Relaxed point defects in GdInO3 (P63cm)

Each is one defect in a periodic cell, named by the atoms that it adds and removes. Nearby atoms may have rearranged, and its site needn't be the most stable one. Unless it was free, the lattice is the bulk crystal's, which may come from another functional.

One interstitial Cu atom (CuGd18In18O54, net moment 42 μB), relaxed in r2SCAN with the lattice free:
91
Lattice="-9.5303 -5.5024 0 9.5488 -5.5344 0.0006 0.0004 -0.0008 12.4196" pbc="T T T"
Gd 0.074 -0.123 0.05
Gd -6.344 -3.668 0.395
Gd 0.015 -3.703 0.415
Gd 3.203 -1.862 0.415
Gd -3.178 -1.84 0.395
Gd 0.051 -7.292 0.532
Gd 6.294 -3.687 0.532
O -0.962 -9.334 1.223
O -4.135 -7.184 1.227
O 2.237 -7.228 1.214
O -7.534 -5.51 1.213
O -1.237 -5.511 1.227
O 5.146 -5.549 1.213
O -4.158 -3.799 1.187
O 2.223 -3.847 1.215
O -0.987 -1.73 1.213
O 0.027 -7.338 3.02
O -6.347 -3.671 2.987
O 0.014 -3.68 2.991
O 6.346 -3.69 3.02
O 3.184 -1.85 2.991
O -3.174 -1.839 2.987
In -1.04 -9.199 3.327
In 2.154 -7.37 3.336
In -4.236 -7.34 3.341
In -7.389 -5.513 3.332
In -1.052 -5.502 3.341
In 5.309 -5.548 3.335
In -4.233 -3.668 3.313
In 2.132 -3.688 3.327
In -1.058 -1.857 3.332
O -3.176 -5.499 3.681
O 3.194 -5.527 3.684
O 0.011 -0.015 3.654
O -1.123 -9.056 5.401
O -4.321 -7.496 5.418
O 2.059 -7.518 5.416
O -7.221 -5.514 5.413
O -0.874 -5.507 5.418
O 5.485 -5.54 5.416
O -4.323 -3.514 5.405
O 2.043 -3.535 5.413
O -1.14 -2.004 5.413
Gd 0.011 -0.015 6.146
Gd -3.175 -5.501 6.157
Gd 3.191 -5.522 6.173
Gd 0.023 -7.355 6.594
Gd -6.344 -3.672 6.611
Gd 0.015 -3.684 6.628
Gd 6.362 -3.695 6.594
Gd 3.186 -1.853 6.628
Gd -3.175 -1.842 6.61
O 0.998 -9.354 7.383
O -2.195 -7.199 7.36
O 4.174 -7.224 7.427
O -5.119 -5.505 7.428
O 1.246 -5.519 7.417
O 7.605 -5.539 7.383
O -2.199 -3.819 7.428
O 4.161 -3.836 7.417
O 0.984 -1.7 7.419
O -3.167 -9.184 9.169
O 3.191 -9.204 9.24
O 6.379 -7.364 9.24
O 0.011 -7.349 9.169
O 0.017 -3.696 9.229
O 3.197 -1.861 9.229
In -2.132 -7.308 9.442
In 1.081 -9.217 9.471
In 4.251 -7.359 9.527
In -5.298 -5.512 9.532
In 1.07 -5.534 9.534
In 7.446 -5.543 9.471
In -2.104 -3.668 9.532
In 4.261 -3.692 9.534
In 1.082 -1.869 9.534
O -3.172 -5.507 9.897
O 3.19 -5.521 9.904
O 0.031 -0.048 9.899
Cu -1.074 -9.14 11.145
O 1.022 -9.052 11.608
O -2.023 -7.497 11.607
O 4.341 -7.515 11.619
O -5.463 -5.508 11.626
O 0.898 -5.539 11.642
O 7.333 -5.409 11.608
O -2.025 -3.523 11.626
O 4.352 -3.545 11.642
O 1.172 -2.025 11.646
Gd -3.176 -5.499 12.372
Gd 3.192 -5.525 12.367
